Relaxed structures: Pbcn CaB2O4(101) on Ibam SiSe2(010)

2 cells of CaB2O4(101) on 3 of SiSe2(010), with [010] along [101]; the film is strained by −1.4% and −4.8% in the plane and +4.4% along its normal. The learned potential PET-MAD placed the film on the substrate, for up to three pairs of terminations. DFT then relaxed up to 6 Å on each side of the interface, with the rest of the substrate held and the rest of the film rigid, and the same atoms of each slab alone.

The interface (56 B, 28 Ca, 112 O, 48 Se and 24 Si atoms), relaxed in r2SCAN+rVV10:
268
Lattice="5.8508 6.0077 0 -11.7015 6.0077 0 0 0 51.84" pbc="T T F"
Se -2.926 1.771 6.643
Se -8.777 7.778 6.643
Se -2.926 7.778 6.643
Se -5.853 4.267 6.653
Se -0.002 4.267 6.653
Se -5.853 10.275 6.653
Si -4.391 3.014 7.87
Si -1.464 3.014 7.873
Si 1.459 3.014 7.87
Si -7.315 9.022 7.873
Si -4.391 9.021 7.87
Si -1.464 9.022 7.873
Se 0 1.739 9.074
Se -2.929 4.278 9.082
Se 2.922 4.278 9.082
Se -5.851 7.747 9.074
Se 0 7.747 9.074
Se -2.929 10.286 9.082
Se -5.851 4.725 11.537
Se 0 4.725 11.537
Se -8.776 7.29 11.537
Se -2.925 7.29 11.537
Se 2.925 7.29 11.537
Se -5.851 10.733 11.537
Si -10.239 6.008 12.733
Si -7.313 6.008 12.733
Si -4.388 6.008 12.733
Si -1.463 6.008 12.733
Si 1.463 6.008 12.733
Si 4.388 6.008 12.733
Se 0 1.283 13.929
Se -8.776 4.725 13.929
Se -2.925 4.725 13.929
Se 2.925 4.725 13.929
Se -5.851 7.29 13.929
Se 0 7.29 13.929
Se -2.925 1.721 16.357
Se -5.851 4.287 16.357
Se 0 4.287 16.357
Se -8.776 7.729 16.357
Se -2.925 7.729 16.357
Se -5.851 10.294 16.357
Si -4.388 3.004 17.554
Si -1.463 3.004 17.554
Si 1.463 3.004 17.554
Si -7.314 9.012 17.554
Si -4.388 9.012 17.554
Si -1.463 9.012 17.554
Se 0 1.721 18.75
Se -2.925 4.287 18.75
Se 2.925 4.287 18.75
Se -5.851 7.729 18.75
Se 0 7.729 18.75
Se -2.925 10.294 18.75
Se -2.803 7.154 20.799
Se -5.907 4.881 20.891
Se -8.902 7.263 21.403
Se -5.881 10.743 21.546
Si -4.367 6.075 22.054
Se 0.343 4.617 22.291
Si -7.239 6.025 22.34
Si -1.431 6.083 22.317
Se 3.145 7.143 22.441
Si -10.118 5.823 22.686
Se -0.327 7.944 23.036
Se -3.006 4.775 23.303
Si 4.529 5.538 23.293
Si 1.28 6.366 23.414
Se -5.706 7.345 23.406
Se -8.459 4.536 23.572
Se 0.341 0.861 24.266
Se 3.591 3.929 24.452
O 1.31 6.328 25.092
O -1.503 3.136 25.664
B 0.827 7.502 25.704
O -4.145 2.509 25.805
B -1.957 4.301 26.023
O -1.103 5.403 26.098
O -0.396 7.612 26.287
O -3.268 4.583 26.487
O -4.114 8.859 26.466
B -4.291 3.65 26.591
O -6.972 5.815 26.582
B -1.363 6.636 26.606
Ca -4.641 6.63 26.833
Ca 2.429 5.016 26.875
Ca -1.742 9.604 26.877
Ca -0.406 1.945 27.016
B -7.423 6.85 27.233
B -4.548 9.884 27.151
O -9.507 4.944 27.347
O -6.592 7.97 27.336
O -5.306 3.917 27.39
O -2.352 7.049 27.382
B -6.856 9.237 27.784
O -5.754 10.082 27.834
B -9.72 6.175 27.902
O 0.86 3.821 28.022
O 3.733 6.788 27.991
O -8.611 7.008 27.961
O -8.006 9.73 28.246
O -10.848 6.674 28.398
O 1.495 6.549 28.465
B 2.646 7.332 28.537
B -0.229 4.295 28.633
O -1.271 3.389 28.77
O -3.375 2.522 29.183
O -0.46 5.534 29.185
O -4.696 6.549 29.166
O -1.76 9.549 29.197
B 0.376 6.642 29.288
B -2.496 3.584 29.387
Ca 2.116 2.548 29.608
Ca -5.358 3.946 29.646
Ca 5.007 5.546 29.61
Ca -2.454 6.934 29.653
B -5.651 6.864 30.016
B -2.718 9.864 30.04
O -2.917 4.609 30.099
O 0.017 7.624 30.085
O -6.646 5.919 30.257
O -3.725 8.925 30.256
B -7.921 6.15 30.731
B -5.004 9.158 30.716
O -8.719 5.01 30.8
O -5.805 8.021 30.77
O 3.099 4.24 30.929
O 0.167 1.227 30.955
O -8.447 7.289 31.141
O -5.531 10.296 31.125
O 0.434 3.513 31.296
O 3.36 6.517 31.296
B -0.353 2.366 31.363
B 2.572 5.37 31.363
O -1.621 2.583 31.856
O 1.305 5.587 31.856
O -5.338 3.886 31.987
O -2.413 6.89 31.987
B -2.621 1.645 32.077
B 0.304 4.649 32.077
Ca -2.876 4.587 32.435
Ca -10.341 5.956 32.449
Ca 0.05 7.591 32.435
Ca -7.416 8.96 32.449
B -5.706 4.862 32.796
B -2.781 7.866 32.796
O -3.559 1.958 32.945
O -0.634 4.962 32.945
O -4.829 5.929 32.944
O -1.903 8.933 32.944
B -7.974 4.167 33.498
B -5.048 7.171 33.498
O -6.839 4.968 33.584
O -3.913 7.972 33.584
O -9.023 7.875 33.774
O -6.098 10.879 33.774
O -9.104 4.676 33.941
O -6.179 7.68 33.941
O 0.418 1.581 34.129
O 3.343 4.585 34.129
B 1.551 2.382 34.215
B 4.476 5.386 34.215
O 1.33 3.624 34.767
O -2.862 4.597 34.769
O 4.255 6.628 34.767
O 0.063 7.601 34.769
B -0.716 1.688 34.916
B 2.209 4.692 34.916
Ca -3.543 1.964 35.28
Ca -0.617 4.968 35.28
Ca -7.79 6.599 35.263
Ca -4.865 9.603 35.263
B -3.804 4.903 35.638
B -0.879 7.907 35.638
O -1.077 2.668 35.724
O 1.848 5.672 35.724
O -4.803 3.963 35.861
O -1.877 6.967 35.861
B -6.071 4.185 36.35
O -3.935 6.044 36.414
B -3.146 7.189 36.35
O -1.009 9.047 36.414
O -9.635 5.291 36.581
O -6.709 8.295 36.581
O -6.598 5.316 36.776
O -3.672 8.32 36.776
O -9.37 7.572 36.938
O -6.444 10.576 36.938
B -10.157 6.425 37.004
B -7.232 9.429 37.004
O 0.277 0.634 37.498
O 3.202 3.638 37.498
O -3.441 1.937 37.629
O -0.515 4.941 37.629
B 2.201 2.701 37.719
B 5.127 5.705 37.719
Ca -0.978 2.639 38.077
Ca 1.947 5.643 38.077
Ca -5.518 7.012 38.091
Ca -2.593 10.015 38.091
B -3.808 2.913 38.438
B -0.883 5.917 38.438
O 1.263 3.014 38.587
O -2.931 3.981 38.585
O 4.189 6.018 38.587
O -0.006 6.985 38.585
B -3.151 5.223 39.14
B -0.225 8.227 39.14
O -4.941 3.02 39.225
O -2.016 6.024 39.225
O -7.18 5.879 39.402
O -4.255 8.883 39.402
O -4.278 5.733 39.608
O -1.353 8.736 39.608
O -9.438 5.565 39.795
O -6.513 8.569 39.795
B -8.312 6.38 39.864
B -5.387 9.383 39.864
O -0.978 2.536 40.361
O 1.947 5.54 40.361
O -8.54 7.62 40.409
O -5.614 10.624 40.409
B -10.586 5.683 40.563
B -7.661 8.687 40.563
Ca -5.958 4.668 40.915
Ca -3.033 7.671 40.915
Ca 1.214 2.968 40.956
Ca 4.139 5.972 40.956
B -1.992 2.915 41.096
B 0.933 5.919 41.096
O -3.032 2.019 41.274
O -0.107 5.023 41.274
O -10.967 6.663 41.358
O -8.041 9.666 41.358
O -2.191 4.128 41.734
O 0.734 7.131 41.734
B -4.264 2.215 41.823
B -1.339 5.218 41.823
O -4.884 6.291 42.332
O -1.958 9.295 42.332
O -4.775 3.29 42.426
O -1.85 6.294 42.426
O -7.56 5.585 42.614
O -4.635 8.588 42.614
B -8.349 4.443 42.703
B -5.424 7.447 42.703
O 0.915 3.003 43.228
O 3.84 6.007 43.228
O -6.691 7.672 43.172
O -3.766 10.676 43.172
B -7.772 6.792 43.302
B -4.847 9.796 43.302
Ca -3.505 4.876 43.487
Ca -0.58 7.88 43.487
Ca -11.015 6.659 43.662
Ca -8.09 9.663 43.662
O -8.809 7.222 43.968
O -5.883 10.226 43.968
B 0.72 3.737 44.341
B 3.646 6.741 44.341
O -1.183 1.608 44.732
O 1.743 4.612 44.732
O -2.683 3.503 44.871
O 0.243 6.507 44.871
B -1.485 2.971 44.964
B 1.441 5.975 44.964
O -0.341 3.71 45.185
O 2.584 6.714 45.185

The strained slab of Pbcn CaB2O4(101) alone (56 B, 28 Ca and 112 O atoms), relaxed in r2SCAN+rVV10:
196
Lattice="5.8508 6.0077 0 -11.7015 6.0077 0 0 0 33.6" pbc="T T F"
O -4.689 2.797 6.79
B 0.67 7.543 7.126
O -1.825 3.031 7.33
O 1.413 6.472 7.265
B -2.196 4.285 7.442
O -0.718 7.602 7.419
O -1.268 5.314 7.532
O -3.545 4.704 7.576
B -4.495 3.677 7.813
B -1.456 6.577 8.017
O -4.069 8.819 8.096
O -6.903 5.744 8.247
Ca -4.586 6.617 8.488
Ca -1.682 9.506 8.471
Ca 2.316 5.161 8.643
Ca -0.568 2.056 8.704
B -4.518 9.859 8.748
O -9.528 4.968 8.828
B -7.388 6.799 8.848
O -6.605 7.963 8.848
O -5.172 3.687 8.974
O -2.29 6.926 9.01
B -9.72 6.178 9.444
B -6.842 9.208 9.375
O -5.718 10.03 9.46
O -8.575 6.958 9.581
O 0.784 3.834 9.697
O 3.725 6.82 9.77
O -7.996 9.714 9.803
O -10.859 6.698 9.893
B -0.293 4.316 10.326
O -1.359 3.435 10.418
O 1.569 6.44 10.441
B 2.65 7.308 10.393
O -4.72 6.574 10.771
O -1.789 9.595 10.764
O -0.496 5.529 10.928
O -3.393 2.503 11.017
B -2.558 3.609 11.087
B 0.353 6.62 11.07
Ca 2.118 2.552 11.217
Ca -5.375 3.933 11.233
Ca 5.04 5.54 11.238
Ca -2.457 6.944 11.274
B -2.725 9.884 11.639
O -2.983 4.666 11.744
B -5.648 6.865 11.658
O -0.077 7.661 11.747
O -6.636 5.917 11.906
O -3.716 8.931 11.876
O -8.724 5.023 12.411
B -7.918 6.157 12.354
O -5.784 8.014 12.427
B -4.988 9.154 12.355
O 3.111 4.24 12.547
O 0.182 1.232 12.558
O -8.442 7.302 12.752
O -5.518 10.294 12.758
O 0.447 3.511 12.93
O 3.372 6.515 12.93
B -0.34 2.364 12.997
B 2.585 5.368 12.997
O -1.608 2.581 13.49
O 1.317 5.585 13.49
O -5.325 3.884 13.621
O -2.4 6.888 13.621
B -2.609 1.643 13.711
B 0.317 4.647 13.711
Ca -2.863 4.585 14.069
Ca -10.328 5.954 14.083
Ca 0.063 7.589 14.069
Ca -7.403 8.958 14.083
B -5.693 4.86 14.43
B -2.768 7.864 14.43
O -3.546 1.956 14.579
O -0.621 4.96 14.579
O -4.816 5.927 14.578
O -1.89 8.931 14.578
B -7.961 4.165 15.132
B -5.035 7.169 15.132
O -6.826 4.966 15.218
O -3.9 7.97 15.218
O -9.01 7.873 15.408
O -6.085 10.877 15.408
O -9.091 4.674 15.575
O -6.166 7.678 15.575
O 0.431 1.579 15.763
B 1.564 2.38 15.849
O 3.356 4.583 15.763
B 4.489 5.384 15.849
O 1.343 3.622 16.401
O -2.849 4.595 16.403
O 4.268 6.626 16.401
O 0.076 7.599 16.403
B -0.703 1.686 16.55
B 2.222 4.69 16.55
Ca -3.53 1.962 16.914
Ca -0.605 4.965 16.914
Ca -7.778 6.597 16.897
Ca -4.852 9.601 16.897
B -3.792 4.901 17.272
B -0.866 7.905 17.272
O -1.065 2.666 17.358
O 1.861 5.67 17.358
O -4.79 3.961 17.495
O -1.864 6.965 17.495
B -6.058 4.183 17.984
O -3.922 6.042 18.048
B -3.133 7.187 17.984
O -0.996 9.045 18.048
O -9.622 5.289 18.215
O -6.697 8.293 18.215
O -6.585 5.314 18.41
O -3.659 8.318 18.41
B -10.144 6.423 18.638
O -9.357 7.57 18.572
B -7.219 9.427 18.638
O -6.432 10.574 18.572
O 0.29 0.632 19.132
O 3.215 3.636 19.132
O -3.428 1.935 19.263
O -0.503 4.939 19.263
B 2.214 2.699 19.353
B 5.14 5.703 19.353
Ca -0.965 2.637 19.711
Ca 1.96 5.641 19.711
Ca -5.505 7.01 19.725
Ca -2.58 10.014 19.725
B -3.796 2.912 20.072
B -0.87 5.915 20.072
O 1.276 3.012 20.221
O -2.918 3.979 20.219
O 4.202 6.016 20.221
O 0.007 6.983 20.219
B -3.138 5.221 20.774
B -0.212 8.225 20.774
O -4.928 3.018 20.86
O -2.003 6.022 20.86
O -7.167 5.877 21.036
O -4.242 8.881 21.036
O -4.265 5.731 21.242
O -1.34 8.734 21.242
O -9.425 5.563 21.429
O -6.5 8.567 21.429
B -8.3 6.378 21.498
B -5.374 9.381 21.498
O -0.966 2.534 21.995
O 1.96 5.538 21.995
O -8.527 7.618 22.043
O -5.601 10.622 22.043
B -10.574 5.681 22.197
B -7.648 8.685 22.197
Ca -5.945 4.666 22.549
Ca -3.02 7.67 22.549
Ca 1.227 2.966 22.59
Ca 4.152 5.97 22.59
B -1.979 2.913 22.73
B 0.946 5.917 22.73
O -3.019 2.017 22.908
O -0.094 5.021 22.908
O -10.954 6.661 22.992
O -8.028 9.665 22.992
O -2.178 4.126 23.368
O 0.747 7.129 23.368
B -4.252 2.213 23.457
B -1.326 5.216 23.457
O -4.871 6.289 23.966
O -1.945 9.293 23.966
O -4.762 3.288 24.06
O -1.837 6.292 24.06
O -7.548 5.583 24.248
O -4.622 8.586 24.248
B -8.336 4.441 24.338
B -5.411 7.445 24.338
O -6.678 7.67 24.806
O -3.753 10.674 24.806
O 0.928 3.001 24.863
O 3.853 6.005 24.863
B -7.759 6.79 24.936
B -4.834 9.794 24.936
Ca -3.492 4.874 25.121
Ca -0.567 7.878 25.121
Ca -11.002 6.657 25.296
Ca -8.077 9.661 25.296
O -8.796 7.22 25.602
O -5.871 10.224 25.602
B 0.733 3.735 25.975
B 3.659 6.739 25.975
O -1.17 1.606 26.366
O 1.755 4.61 26.366
O -2.67 3.501 26.505
O 0.256 6.505 26.505
B -1.472 2.969 26.598
B 1.454 5.973 26.598
O -0.328 3.708 26.819
O 2.597 6.712 26.819
